Relaxed surfaces of HgIn4Se3 (Pmn21)

Miller indices refer to the conventional cell with roughly a = 9.3 Å, b = 8.2 Å, c = 7.2 Å. A slab's termination, or an adsorbate's site, needn't be the most stable one. Unless it was free, the lattice is the bulk crystal's, which may come from another functional.

A (010) slab (2 Hg, 8 In and 6 Se atoms), relaxed in RPBE with the first 8 atoms held:
16
Lattice="7.3976 0 0 0 9.4868 0 0 0 20.1309" pbc="T T F"
Se 7.034 4.743 8.353
In 4.213 4.743 8.515
In 4.431 0 8.742
Hg 0.043 0 8.846
Hg 3.742 4.743 11.285
In 0.732 4.743 11.389
In 0.515 0 11.616
Se 3.335 0 11.777
In 0.634 2.36 7.234
In 0.634 7.127 7.234
Se 3.376 2.481 7.399
Se 3.376 7.006 7.399
Se 7.074 2.263 12.731
Se 7.074 7.224 12.731
In 4.333 2.383 12.897
In 4.333 7.104 12.897

A (010) slab (2 Hg, 8 In and 6 Se atoms), relaxed in RPBE with the first 8 atoms held:
16
Lattice="7.3976 0 0 0 9.4868 0 0 0 20.1309" pbc="T T F"
In 0.634 2.36 5.984
In 0.634 7.127 5.984
Se 3.376 2.481 6.149
Se 3.376 7.006 6.149
Se 7.034 4.743 7.103
In 4.213 4.743 7.265
In 4.431 0 7.492
Hg 0.043 0 7.596
Hg 3.563 4.743 10.034
In 0.6 4.743 10.067
Se 3.409 0 10.32
In 0.645 0 10.365
Se 7.105 2.258 11.451
Se 7.105 7.229 11.451
In 4.359 2.378 11.615
In 4.359 7.109 11.615

A (010) slab (4 Hg, 16 In and 12 Se atoms), relaxed in r2SCAN+rVV10:
32
Lattice="6.993 0 0 0 9.1193 0 0 0 28.287" pbc="T T F"
In 0.371 0 6.981
Se 3.321 0 7.449
In 0.49 4.56 7.397
Hg 3.354 4.56 8.014
In 4.02 2.085 8.766
In 4.02 7.035 8.766
Se 6.732 2.238 8.888
Se 6.732 6.881 8.888
Se 3.213 2.275 11.34
Se 3.213 6.845 11.34
In 0.441 2.149 11.47
In 0.441 6.97 11.47
Se 6.704 4.56 12.485
In 3.993 4.56 12.634
In 4.172 0 12.966
Hg 6.948 0 13.026
In 0.675 4.56 15.321
Hg 3.451 4.56 15.261
In 0.497 0 15.653
Se 3.208 0 15.802
In 3.938 2.411 16.817
In 3.938 6.709 16.817
Se 6.71 2.285 16.947
Se 6.71 6.834 16.947
Se 3.236 2.322 19.399
Se 3.236 6.798 19.399
In 0.524 2.475 19.521
In 0.524 6.644 19.521
Hg 6.851 0 20.273
Se 6.817 4.56 20.838
In 3.987 0 20.89
In 3.868 4.56 21.306

A (010) slab with Hg3In4Se beyond the crystal's formula (6 Hg, 16 In and 10 Se atoms), relaxed in r2SCAN+rVV10:
32
Lattice="6.993 0 0 0 9.1193 0 0 0 32.7368" pbc="T T F"
Hg 5.256 0 8.454
In 0.6 4.56 9.511
In 1.164 0 9.693
Hg 3.526 4.56 10.503
In 4.039 1.681 10.925
In 4.039 7.438 10.925
Se 6.808 2.267 11.083
Se 6.808 6.852 11.083
Se 3.271 2.35 13.543
Se 3.271 6.77 13.543
In 0.527 2.192 13.666
In 0.527 6.928 13.666
Se 6.747 4.56 14.735
In 4.013 4.56 14.927
In 4.216 0 15.148
Hg 0.031 0 15.167
In 0.72 4.56 17.589
Hg 3.528 4.56 17.569
In 0.516 0 17.81
Se 3.251 0 18.002
In 4.024 2.368 19.071
In 4.024 6.751 19.071
Se 6.767 2.21 19.194
Se 6.767 6.909 19.194
Se 3.312 2.293 21.654
Se 3.312 6.827 21.654
In 0.542 2.878 21.812
In 0.542 6.241 21.812
Hg 0.029 0 22.234
In 4.661 4.56 23.044
In 4.097 0 23.226
Hg 1.759 4.56 24.283

A (010) slab with Hg2 beyond the crystal's formula (6 Hg, 16 In and 12 Se atoms), relaxed in r2SCAN+rVV10:
34
Lattice="6.993 0 0 0 9.1193 0 0 0 32.7368" pbc="T T F"
Hg 5.234 0 6.642
In 0.482 0 9.222
In 0.607 4.56 9.599
Se 3.447 0 9.697
Hg 3.462 4.56 10.231
In 4.135 2.094 11.006
In 4.135 7.026 11.006
Se 6.843 2.258 11.106
Se 6.843 6.862 11.106
Se 3.325 2.278 13.575
Se 3.325 6.842 13.575
In 0.553 2.155 13.688
In 0.553 6.964 13.688
Se 6.813 4.56 14.72
In 4.101 4.56 14.876
Hg 0.067 0 15.233
In 4.283 0 15.197
In 0.787 4.56 17.539
Hg 3.564 4.56 17.504
In 0.605 0 17.86
Se 3.317 0 18.017
In 4.049 2.405 19.049
In 4.049 6.715 19.049
Se 6.821 2.282 19.161
Se 6.821 6.837 19.161
Se 3.346 2.302 21.631
Se 3.346 6.817 21.631
In 0.638 2.466 21.731
In 0.638 6.653 21.731
Hg 6.958 0 22.505
Se 6.943 4.56 23.04
In 4.104 0 23.138
In 3.979 4.56 23.514
Hg 1.737 4.56 26.095

A (010) slab with Hg5In2Se beyond the crystal's formula (12 Hg, 30 In and 22 Se atoms), relaxed in r2SCAN+rVV10:
64
Lattice="9.1193 0 0 0 13.986 0 0 0 32.7368" pbc="T T F"
Hg 0 4.407 6.789
Hg 0 1.563 7.97
In 0 6.776 9.357
In 4.56 6.431 9.546
In 0 13.057 9.613
Se 0 4.011 10.25
Hg 4.56 3.645 10.39
Hg 4.56 10.731 10.449
In 1.668 10.138 10.856
In 7.451 10.138 10.856
Se 2.188 0.276 11.029
Se 6.931 0.276 11.029
Se 2.404 7.39 11.06
Se 6.716 7.39 11.06
In 2.094 2.882 11.244
In 7.025 2.882 11.244
Se 2.306 10.821 13.489
Se 6.813 10.821 13.489
In 2.24 6.672 13.611
In 6.88 6.672 13.611
In 2.118 13.561 13.564
In 7.002 13.561 13.564
Se 2.332 3.885 13.737
Se 6.788 3.885 13.737
Se 4.56 0.268 14.548
Se 4.56 7.452 14.804
In 4.56 10.213 14.867
In 4.56 2.931 15.006
Hg 0 7.087 15.07
Hg 0 0.033 15.218
In 0 9.921 15.178
In 0 2.827 15.277
In 4.56 6.27 17.475
Hg 4.56 10.704 17.522
Hg 4.56 3.458 17.639
In 4.56 13.521 17.562
In 0 6.611 17.729
In 0 13.51 17.851
Se 0 3.888 18.022
Se 0 10.801 18.121
Se 2.302 7.352 19.012
Se 6.817 7.352 19.012
In 2.426 10.103 19.116
In 6.693 10.103 19.116
Se 2.166 0.358 19.23
Se 6.953 0.358 19.23
In 2.357 3.126 19.181
In 6.762 3.126 19.181
Se 2.187 3.994 21.693
Se 6.932 3.994 21.693
In 2.882 6.758 21.695
In 6.237 6.758 21.695
Se 2.376 10.625 21.702
Se 6.744 10.625 21.702
In 2.433 13.246 21.678
In 6.687 13.246 21.678
Hg 0 7.462 22.051
Hg 0 0.075 22.587
Se 4.56 0.435 22.572
In 0 2.937 23.054
In 4.56 9.452 23.189
In 4.56 3.225 23.419
Hg 4.56 11.978 24.856
Hg 4.56 0.851 26.043

A (010) slab with HgIn4Se beyond the crystal's formula (4 Hg, 16 In and 10 Se atoms), relaxed in r2SCAN+rVV10:
30
Lattice="6.993 0 0 0 9.1193 0 0 0 28.287" pbc="T T F"
In 0.509 4.56 7.341
In 1.093 0 7.452
Hg 3.42 4.56 8.324
In 3.914 1.676 8.714
In 3.914 7.444 8.714
Se 6.691 2.234 8.853
Se 6.691 6.886 8.853
Se 3.165 2.324 11.331
Se 3.165 6.795 11.331
In 0.405 2.179 11.444
In 0.405 6.94 11.444
Se 6.645 4.56 12.497
In 3.918 4.56 12.679
In 4.113 0 12.94
Hg 6.918 0 12.971
In 0.617 4.56 15.347
Hg 3.421 4.56 15.316
In 0.422 0 15.608
Se 3.148 0 15.79
In 3.902 2.381 16.843
In 3.902 6.739 16.843
Se 6.661 2.236 16.956
Se 6.661 6.884 16.956
Se 3.194 2.326 19.434
Se 3.194 6.793 19.434
In 0.418 2.884 19.573
In 0.418 6.235 19.573
Hg 6.916 0 19.962
In 4.589 4.56 20.835
In 4.006 0 20.946

A (010) slab with HgIn2Se3 beyond the crystal's formula (4 Hg, 14 In and 12 Se atoms), relaxed in r2SCAN+rVV10:
30
Lattice="6.993 0 0 0 9.1193 0 0 0 28.287" pbc="T T F"
In 0.238 0 7.052
Se 3.231 0 7.614
Hg 3.316 4.56 8.191
Se 6.739 2.3 8.823
Se 6.739 6.82 8.823
In 4.148 2.028 8.893
In 4.148 7.092 8.893
In 0.378 2.135 11.354
Se 3.166 2.279 11.371
Se 3.166 6.841 11.371
In 0.378 6.984 11.354
Se 6.673 4.56 12.423
In 3.965 4.56 12.663
Hg 6.965 0 12.986
In 4.168 0 13.056
In 0.672 4.56 15.231
Hg 3.469 4.56 15.301
In 0.469 0 15.624
Se 3.177 0 15.864
Se 6.663 2.281 16.916
In 3.875 2.424 16.933
In 3.875 6.695 16.933
Se 6.663 6.838 16.916
In 0.652 2.532 19.394
In 0.652 6.587 19.394
Se 3.242 2.26 19.464
Se 3.242 6.859 19.464
Hg 6.813 0 20.096
Se 6.728 4.56 20.673
In 3.735 4.56 21.235

A (010) slab with Hg5Se beyond the crystal's formula (12 Hg, 28 In and 22 Se atoms), relaxed in r2SCAN+rVV10:
62
Lattice="9.1193 0 0 0 13.986 0 0 0 32.7368" pbc="T T F"
Hg 0 1.12 7.844
Hg 0 8.541 8.574
Se 0 3.871 9.774
In 0 12.84 9.809
Hg 4.56 3.615 10.383
Hg 4.56 10.366 10.518
In 0 6.306 10.664
In 1.68 10.046 10.908
In 7.439 10.046 10.908
Se 2.164 0.253 11.043
Se 6.955 0.253 11.043
In 2.092 2.873 11.096
In 7.027 2.873 11.096
Se 2.33 7.18 11.179
Se 6.789 7.18 11.179
Se 2.321 10.799 13.537
Se 6.798 10.799 13.537
Se 2.221 3.772 13.643
Se 6.898 3.772 13.643
In 2.129 13.558 13.602
In 6.99 13.558 13.602
In 2.17 6.548 13.796
In 6.95 6.548 13.796
Se 4.56 0.312 14.584
Se 4.56 7.315 14.729
In 4.56 3.001 14.897
In 4.56 10.061 14.891
In 0 9.906 15.18
Hg 0 13.956 15.234
In 0 2.755 15.299
Hg 0 7.097 15.302
In 4.56 13.275 17.427
Hg 4.56 3.598 17.51
Hg 4.56 10.479 17.545
In 4.56 6.384 17.682
In 0 13.398 17.858
In 0 6.69 17.953
Se 0 3.919 18.061
Se 0 10.723 18.197
In 2.373 3.047 18.984
In 6.746 3.047 18.984
Se 2.291 0.273 19.119
Se 6.828 0.273 19.119
In 2.44 10.097 19.202
In 6.679 10.097 19.202
Se 2.288 7.332 19.282
Se 6.831 7.332 19.282
Se 2.226 3.68 21.6
Se 6.894 3.68 21.6
In 2.455 13.396 21.674
In 6.665 13.396 21.674
Se 2.383 10.779 21.757
Se 6.736 10.779 21.757
In 2.885 6.543 21.922
In 6.234 6.543 21.922
In 4.56 2.808 22.105
Hg 0 6.841 22.29
Hg 0 0.186 22.402
Se 4.56 0.376 22.993
In 4.56 9.378 22.952
Hg 4.56 4.982 24.234
Hg 4.56 11.61 24.942

A (010) slab with H added as an adsorbate (1 H, 2 Hg, 8 In and 6 Se atoms), relaxed in RPBE with the first 8 atoms held:
17
Lattice="7.3976 0 0 0 9.4868 0 0 0 20.1309" pbc="T T F"
In 0.634 2.36 5.984
In 0.634 7.127 5.984
Se 3.376 2.481 6.149
Se 3.376 7.006 6.149
Se 7.034 4.743 7.103
In 4.213 4.743 7.265
In 4.431 0 7.492
Hg 0.043 0 7.596
In 0.82 4.762 9.986
Hg 3.857 5.498 10.081
Se 3.458 0.174 10.325
In 0.665 0.159 10.37
Se 7.14 2.426 11.391
In 4.352 2.695 11.641
Se 7.229 7.424 11.564
In 4.611 7.68 11.81
H 3.977 7.682 13.439

A (010) slab (2 Hg, 8 In and 6 Se atoms), relaxed in RPBE with the first 8 atoms held:
16
Lattice="7.3976 0 0 0 9.4868 0 0 0 20.1309" pbc="T T F"
In 0.634 2.36 5.984
In 0.634 7.127 5.984
Se 3.376 2.481 6.149
Se 3.376 7.006 6.149
Se 7.034 4.743 7.103
In 4.213 4.743 7.265
In 4.431 0 7.492
Hg 0.043 0 7.596
In 0.78 4.925 10
Hg 3.885 4.666 10.092
Se 3.408 9.36 10.322
In 0.656 9.385 10.367
Se 0.275 2.227 11.553
Se 7.115 7.225 11.574
In 3.025 2.36 11.675
In 4.381 7.074 11.706

A (010) slab with CO added as an adsorbate (1 C, 2 Hg, 8 In, 1 O and 6 Se atoms), relaxed in RPBE with the first 8 atoms held:
18
Lattice="7.3976 0 0 0 9.4868 0 0 0 20.1309" pbc="T T F"
In 0.634 2.36 5.984
In 0.634 7.127 5.984
Se 3.376 2.481 6.149
Se 3.376 7.006 6.149
Se 7.034 4.743 7.103
In 4.213 4.743 7.265
In 4.431 0 7.492
Hg 0.043 0 7.596
Hg 3.574 4.737 10.042
In 0.602 4.74 10.067
Se 3.4 9.479 10.303
In 0.636 9.482 10.366
Se 7.103 2.252 11.457
Se 7.1 7.225 11.454
In 4.355 2.356 11.621
In 4.352 7.118 11.628
C 3.808 0.52 15.142
O 3.571 0.659 16.248

A (312) slab (10 Hg, 40 In and 30 Se atoms), relaxed in r2SCAN+rVV10 with the first 31 atoms held:
80
Lattice="14.0516 0 0 5.8259 16.628 0 0 0 25.2769" pbc="T T F"
Se 2.018 0.447 10.611
In 14.698 6.736 10.706
Hg 9.954 13.317 10.728
In 6.755 5.507 11.141
Se 13.942 15.831 11.051
In 4.569 9.044 11.231
Se 5.575 2.665 11.306
Se 12.22 2.155 11.486
In 10.85 8.047 11.584
Se 9.668 5.631 11.756
In 8.199 11.578 11.752
In 14.644 10.801 12.027
Se 1.714 4.387 12.196
In 12.022 14.296 12.157
Hg 13.373 8.484 12.438
In 18.304 13.299 12.51
Se 17.243 10.841 12.817
In 10.045 0.502 12.913
Hg 5.301 7.083 12.935
Se 9.289 9.598 13.258
In 7.928 15.901 13.348
In 13.967 2.81 13.438
Se 6.748 13.059 13.513
Se 13.393 12.55 13.693
In 6.197 1.813 13.791
In 3.545 5.344 13.959
Se 10.841 16.025 13.963
In 9.991 4.567 14.234
In 7.369 8.062 14.364
Se 16.938 14.782 14.403
Hg 8.72 2.25 14.645
In 12.418 7.683 7.164
Se 13.227 1.63 7.347
In 14.573 3.781 7.44
In 7.845 8.898 7.715
Se 4.989 0.538 7.751
Hg 2.734 4.973 8.47
Se 6.911 6.301 8.546
Se 3.529 9.566 8.504
In 14.876 9.076 8.618
Hg 8.956 2.637 9.047
Se 12.971 5.493 8.986
In 4.421 7.016 8.979
Se 10.529 8.826 9.023
In 4.744 12.076 8.989
In 9.564 15.467 9.169
In 11.38 11.441 9.271
In 6.808 1.077 9.459
Se 14.276 11.724 9.521
In 15.623 14.135 9.591
In 13.511 0.572 9.659
In 11.026 4.073 9.969
Se 6.613 10.356 10.082
In 3.082 2.87 10.248
Hg 18.349 14.74 10.155
In 14.154 6.902 14.491
Se 12.623 4.66 14.949
In 11.213 10.836 15.138
Hg 0.46 0.685 15.155
Se 4.499 3.285 15.308
In 15.044 13.28 15.649
Se 8.904 6.431 15.745
In 3.727 8.797 15.74
Se 12.807 8.838 15.86
Se 2.279 6.485 16.018
Hg 16.513 11.129 16.149
In 6.874 11.961 16.125
In 2.991 1.245 16.27
Hg 9.468 12.844 16.296
In 18.83 15.352 16.344
Se 6.318 9.332 16.42
In 9.466 0.334 16.483
In 11.191 14.997 16.543
In 6.777 2.7 17.131
In 11.37 6.765 17.183
In 13.207 2.28 17.305
Se 4.805 12.956 17.304
Se 13.783 14.864 17.265
Se 4.968 0.607 17.901
Se 11.496 0.127 18.09

A (112) slab (8 Hg, 32 In and 24 Se atoms), relaxed in r2SCAN+rVV10 with the first 25 atoms held:
64
Lattice="12.1879 0 0 -1.4588 13.9756 0 0 0 26.2257" pbc="T T F"
Hg 6.103 5.952 10.878
Se 1.804 4.55 11.359
In 8.749 5.948 11.406
In -0.647 13.364 11.445
Se 9.607 10.975 11.671
Se 9.898 3.559 11.918
In 7.162 12.098 11.89
In 4.358 4.491 12.283
Se 5.513 9.996 12.25
In 2.96 10.826 12.661
Se 5.173 1.963 12.854
In 0.156 3.188 13.001
Hg 1.215 8.879 13.225
In 10.756 9.339 13.485
Se 8.968 7.344 13.783
Hg 0.738 0.713 13.905
In 7.964 2.17 13.875
In 3.384 0.709 14.434
Se 7.169 13.287 14.387
In 6.177 8.125 14.472
Se 4.243 5.737 14.698
In 1.797 6.86 14.918
Se 3.075 12.296 14.946
Se 0.149 4.758 15.277
In 9.722 13.228 15.311
In 10.322 5.938 7.298
Hg 0.769 4.889 7.633
Se 8.987 3.606 7.73
Se 7.088 9.722 8.317
Hg -0.258 10.816 8.265
In 2.521 11.238 8.341
Se 4.306 2.167 8.475
In 6.45 4.257 8.705
Se 2.962 8.619 8.867
In 5.442 11.812 8.964
Se 0.155 1.128 9.123
In 1.992 2.94 9.269
In 9.55 9.732 9.303
In 9.926 2.084 9.672
Se 10.511 7.238 9.794
In 5.391 8.36 9.971
Hg 8.01 0.262 10.204
In 5.308 0.716 10.445
In 1.218 7.548 10.775
Se 2.182 12.605 10.776
In 9.786 5.585 15.812
Se 10.558 10.726 15.838
Hg 7.707 3.892 16.229
In 5.494 12.016 16.167
Se 3.335 1.991 16.781
In 5.043 4.048 16.766
In 8.863 8.982 17.033
Hg 6.18 9.521 16.96
In 1.142 11.138 17.099
Se 1.824 8.275 17.226
In 8.671 1.474 17.273
Se 11.124 0.534 17.625
In 0.641 2.976 17.722
In 4.362 7.67 17.787
Se 10.364 7.08 17.875
Se 5.449 13.681 18.184
In 2.654 13.879 18.641
Se 3.903 5.326 18.76
In 0.916 6.062 18.965

A (001) slab (4 Hg, 16 In and 12 Se atoms), relaxed in r2SCAN+rVV10 with the first 11 atoms held:
32
Lattice="8.0859 0 0 0 9.1193 0 0 0 28.1088" pbc="T T F"
Se 1.691 0 13.164
Se 5.258 2.309 13.175
Se 5.258 6.811 13.175
Hg 1.112 4.56 13.46
In 2.668 2.402 13.916
In 6.569 4.56 13.946
In 2.668 6.717 13.916
In 6.862 0 14.163
Se 2.828 2.251 16.672
Se 6.395 4.56 16.66
Se 2.828 6.868 16.672
In 4.245 0 8.156
Se 2.715 2.213 9.649
Se 6.487 4.56 9.607
Se 2.715 6.907 9.649
Hg 6.73 0 10.086
In 5.31 2.345 10.401
In 5.31 6.774 10.401
In 1.358 0 10.452
In 1.133 4.56 10.645
Hg 7.001 0 16.917
In 5.432 2.123 17.403
In 5.432 6.996 17.403
In 1.512 0 17.482
In 1.202 4.56 17.527
Se 1.728 0 20.169
Se 5.348 2.238 20.179
Se 5.348 6.881 20.179
In 2.749 2.42 20.32
In 2.749 6.699 20.32
Hg 1.106 4.56 20.367
In 6.524 4.56 20.356

A (301) slab (8 Hg, 32 In and 24 Se atoms), relaxed in r2SCAN+rVV10 with the first 26 atoms held:
64
Lattice="8.0859 0 0 0 22.8753 0 0 0 25.2816" pbc="T T F"
Hg 6.973 0.014 10.585
Hg 1.112 11.451 10.585
In 6.569 11.006 10.779
In 1.517 22.443 10.779
Se 5.258 4.402 11.195
Se 2.828 15.839 11.195
In 2.668 3.76 11.576
In 5.418 15.198 11.576
Se 6.395 8.516 11.861
Se 1.691 19.954 11.861
In 1.224 7.6 12.259
In 6.862 19.038 12.259
Se 2.828 1.172 12.536
Se 5.258 12.61 12.536
In 5.418 0.456 12.746
In 2.668 11.894 12.746
Hg 1.112 5.038 13.373
Hg 6.973 16.476 13.373
In 6.569 4.592 13.567
In 1.517 16.03 13.567
Se 2.828 9.426 13.983
Se 5.258 20.864 13.983
In 5.418 8.784 14.363
In 2.668 20.222 14.363
Se 6.395 2.103 14.649
Se 1.691 13.541 14.649
In 2.674 5.598 7.567
In 5.412 17.036 7.567
Hg 7.994 6.308 8.071
Hg 0.092 17.746 8.071
In 3.991 1.982 8.335
In 4.095 13.42 8.335
Se 5.234 10.811 8.493
Se 2.851 22.249 8.493
Se 1.654 3.327 9.126
Se 6.432 14.764 9.126
In 2.897 9.955 9.274
In 5.189 21.393 9.274
In 5.562 6.897 9.696
In 2.524 18.335 9.696
In 7.032 2.674 9.787
In 1.054 14.111 9.787
Se 2.848 7.42 9.906
Se 5.238 18.857 9.906
In 1.264 1.19 15.013
In 6.822 12.627 15.013
Se 5.326 6.188 15.31
Se 2.76 17.625 15.31
In 2.655 5.739 15.473
In 5.431 17.176 15.473
Hg 7.388 10.001 15.813
Hg 0.698 21.439 15.813
In 4.543 1.627 16.381
In 3.543 13.064 16.381
Se 2.51 3.118 16.544
Se 5.575 14.555 16.544
In 1.888 9.543 16.552
In 6.198 20.98 16.552
Se 1.968 7.141 17.614
In 7.181 7.571 17.617
Se 6.118 18.578 17.614
In 0.905 19.008 17.617
Se 3.769 10.942 17.66
Se 4.317 22.38 17.66

A (012) slab (8 Hg, 32 In and 24 Se atoms), relaxed in r2SCAN+rVV10 with the first 24 atoms held:
64
Lattice="9.1193 0 0 0 17.6191 0 0 0 26.9375" pbc="T T F"
In 4.56 6.571 11.111
In 2.402 13.958 11.457
In 6.717 13.958 11.457
Se 2.309 11.286 11.806
Se 6.811 11.286 11.806
Se 4.56 1.429 12.246
In 2.158 2.624 12.549
In 6.962 2.624 12.549
Hg 0 1.015 12.748
In 4.56 10.389 13.033
In 0 10.206 13.349
Se 0 7.134 13.589
Hg 4.56 7.783 13.631
Se 2.251 14.905 14.05
Se 6.868 14.905 14.05
In 0 16.413 14.238
In 4.56 16.768 14.321
In 2.402 6.536 14.666
In 6.717 6.536 14.666
Se 2.309 3.864 15.015
Se 6.811 3.864 15.015
Se 4.56 11.626 15.456
In 2.158 12.821 15.758
In 6.962 12.821 15.758
Hg 4.56 4.148 7.554
Se 2.396 11.687 7.634
Se 6.723 11.687 7.634
Se 0 5.074 7.747
In 4.56 13.362 8.273
In 2.066 3.64 8.365
In 7.053 3.64 8.365
Se 2.188 1.018 8.647
Se 6.932 1.018 8.647
Se 4.56 8.246 8.868
In 0 11.915 8.869
In 2.524 9.786 9.459
In 6.595 9.786 9.459
In 4.56 0.255 9.779
Hg 0 8.909 9.768
In 0 0.069 10.116
Se 0 14.241 10.199
Hg 4.56 15.252 10.349
In 0 6.208 10.37
Se 2.3 4.763 10.878
Se 6.819 4.763 10.878
In 0 1.979 15.643
Hg 0 11.154 15.944
In 4.56 3.268 16.33
In 0 8.503 16.568
Hg 4.56 0.619 16.8
In 4.56 8.639 16.757
Se 0 16.77 16.936
Se 2.036 7.062 17.336
Se 7.083 7.062 17.336
In 2.621 16.271 17.391
In 6.498 16.271 17.391
Hg 0 3.864 17.864
Se 2.493 13.78 18.294
Se 6.626 13.78 18.294
In 4.56 11.716 18.521
Se 4.56 4.409 18.64
In 0 12.21 18.709
In 2.067 5.268 19.545
In 7.052 5.268 19.545

A (012) slab (12 Hg, 48 In and 36 Se atoms), relaxed in r2SCAN+rVV10 with the first 24 atoms held:
96
Lattice="9.1193 0 0 0 17.6191 0 0 0 33.3561" pbc="T T F"
In 4.56 16.768 14.321
In 2.402 6.536 14.666
In 6.717 6.536 14.666
Se 2.309 3.864 15.015
Se 6.811 3.864 15.015
Se 4.56 11.626 15.456
In 2.158 12.821 15.758
In 6.962 12.821 15.758
Hg 0 11.213 15.957
In 4.56 2.967 16.242
In 0 2.785 16.558
Hg 4.56 0.361 16.84
Se 0 17.331 16.798
Se 2.251 7.483 17.26
Se 6.868 7.483 17.26
In 0 8.991 17.447
In 4.56 9.347 17.53
In 2.402 16.733 17.876
In 6.717 16.733 17.876
Se 2.309 14.062 18.224
Se 6.811 14.062 18.224
Se 4.56 4.204 18.665
In 2.158 5.399 18.967
In 6.962 5.399 18.967
Hg 4.56 4.056 7.496
Se 0 4.893 7.706
Se 2.417 11.458 7.747
Se 6.702 11.458 7.747
In 4.56 13.201 8.231
In 2.086 3.496 8.322
In 7.034 3.496 8.322
Se 2.243 0.88 8.601
Se 6.877 0.88 8.601
In 0 11.667 8.932
Se 4.56 8.018 8.969
In 2.554 9.57 9.59
In 6.566 9.57 9.59
In 4.56 0.119 9.821
Hg 0 8.768 9.786
In 0 17.617 10.058
Se 0 13.999 10.203
In 0 6.074 10.313
Hg 4.56 15.091 10.316
Se 2.308 4.631 10.83
Se 6.812 4.631 10.83
In 4.56 6.344 11.224
In 2.418 13.738 11.411
In 6.702 13.738 11.411
Se 2.304 11.023 11.952
Se 6.815 11.023 11.952
Se 4.56 1.294 12.311
In 2.148 2.555 12.572
In 6.972 2.555 12.572
Hg 0 0.908 12.696
In 4.56 10.235 13.198
Se 0 7.121 13.424
In 0 9.884 13.534
Hg 4.56 7.64 13.601
Se 2.277 14.87 14.002
Se 6.842 14.87 14.002
In 0 16.36 14.243
In 0 12.209 18.918
Hg 0 3.77 19.166
In 4.56 13.166 19.372
In 4.56 1.41 19.904
Hg 4.56 10.58 20.044
Se 0 9.009 20.25
In 0 1.477 20.601
Se 2.013 17.365 20.55
Se 7.106 17.365 20.55
In 2.614 8.958 21.08
In 6.506 8.958 21.08
Se 4.56 14.862 21.415
Se 2.494 6.354 21.478
Se 6.625 6.354 21.478
Hg 0 13.031 21.713
In 1.912 14.977 21.819
In 7.208 14.977 21.819
In 0 4.674 22.01
In 4.56 5.263 22.731
In 0 10.574 22.736
Hg 4.56 2.558 22.768
In 4.56 11.4 22.947
In 2.483 0.763 23.308
In 6.637 0.763 23.308
Se 0 1.86 23.308
Se 2.236 9.619 23.74
Se 6.883 9.619 23.74
Hg 0 6.507 24.264
In 4.56 14.218 24.369
Se 2.225 15.928 24.398
Se 6.894 15.928 24.398
In 0 14.101 24.737
Se 4.56 6.288 25.12
In 2.252 7.643 25.859
In 6.867 7.643 25.859

A (103) slab (10 Hg, 40 In and 30 Se atoms), relaxed in r2SCAN+rVV10 with the first 26 atoms held:
80
Lattice="8.0859 0 0 0 28.2376 0 0 0 25.1827" pbc="T T F"
In 1.517 8.719 10.733
In 6.569 22.837 10.733
Se 6.395 13.33 11.104
Se 1.691 27.449 11.104
In 5.418 10.817 11.238
In 2.668 24.935 11.238
Se 5.258 1.445 11.687
Se 2.828 15.564 11.687
In 1.224 13.082 12.072
In 6.862 27.201 12.072
In 2.668 1.352 12.427
In 5.418 15.471 12.427
Hg 1.112 3.555 12.52
Hg 6.973 17.674 12.52
Se 5.258 5.807 12.802
Se 2.828 19.926 12.802
In 6.569 3.435 12.991
In 1.517 17.554 12.991
Se 1.691 8.046 13.362
Se 6.395 22.165 13.362
In 2.668 5.533 13.496
In 5.418 19.652 13.496
Se 5.258 10.28 13.945
Se 2.828 24.399 13.945
In 6.862 7.799 14.331
In 1.224 21.918 14.331
Se 5.071 12.421 7.213
Se 3.015 26.54 7.213
In 2.553 12.289 8.089
In 5.533 26.408 8.089
Hg 7.206 0.45 8.317
Se 2.853 2.629 8.265
In 7.155 10.945 8.315
Hg 0.88 14.569 8.317
Se 5.233 16.748 8.265
In 0.931 25.064 8.315
In 1.803 0.255 8.503
In 6.283 14.374 8.503
Se 6.575 4.569 8.826
Se 1.511 18.688 8.826
In 5.31 2.282 9.027
In 2.776 16.401 9.027
Se 2.775 6.81 9.339
Se 5.311 20.929 9.339
In 1.267 4.451 9.901
In 6.819 18.57 9.901
In 5.301 6.519 10.033
In 2.785 20.638 10.033
Hg 6.928 8.668 10.297
Hg 1.158 22.787 10.297
Se 2.786 11.17 10.634
Se 5.3 25.289 10.634
In 2.67 10.175 14.738
In 5.416 24.294 14.738
Hg 0.913 12.235 14.78
Hg 7.173 26.354 14.78
Se 2.782 0.613 15.042
Se 5.304 14.732 15.042
In 6.424 12.325 15.494
In 1.662 26.444 15.494
In 5.368 0.117 15.57
In 2.718 14.236 15.57
Se 6.331 2.752 15.66
Se 1.755 16.87 15.66
Se 2.72 4.796 16.256
Se 5.366 18.915 16.256
In 5.374 5.088 16.495
In 2.712 19.207 16.495
In 1.059 2.243 16.93
In 7.027 16.361 16.93
In 1.407 6.926 17.063
In 6.679 21.045 17.063
Hg 6.823 7.333 17.164
Hg 1.263 21.451 17.164
Se 2.684 9.18 17.286
Se 5.402 23.299 17.286
In 5.296 9.521 17.54
In 2.79 23.64 17.54
Se 5.188 12.052 17.742
Se 2.898 26.17 17.742
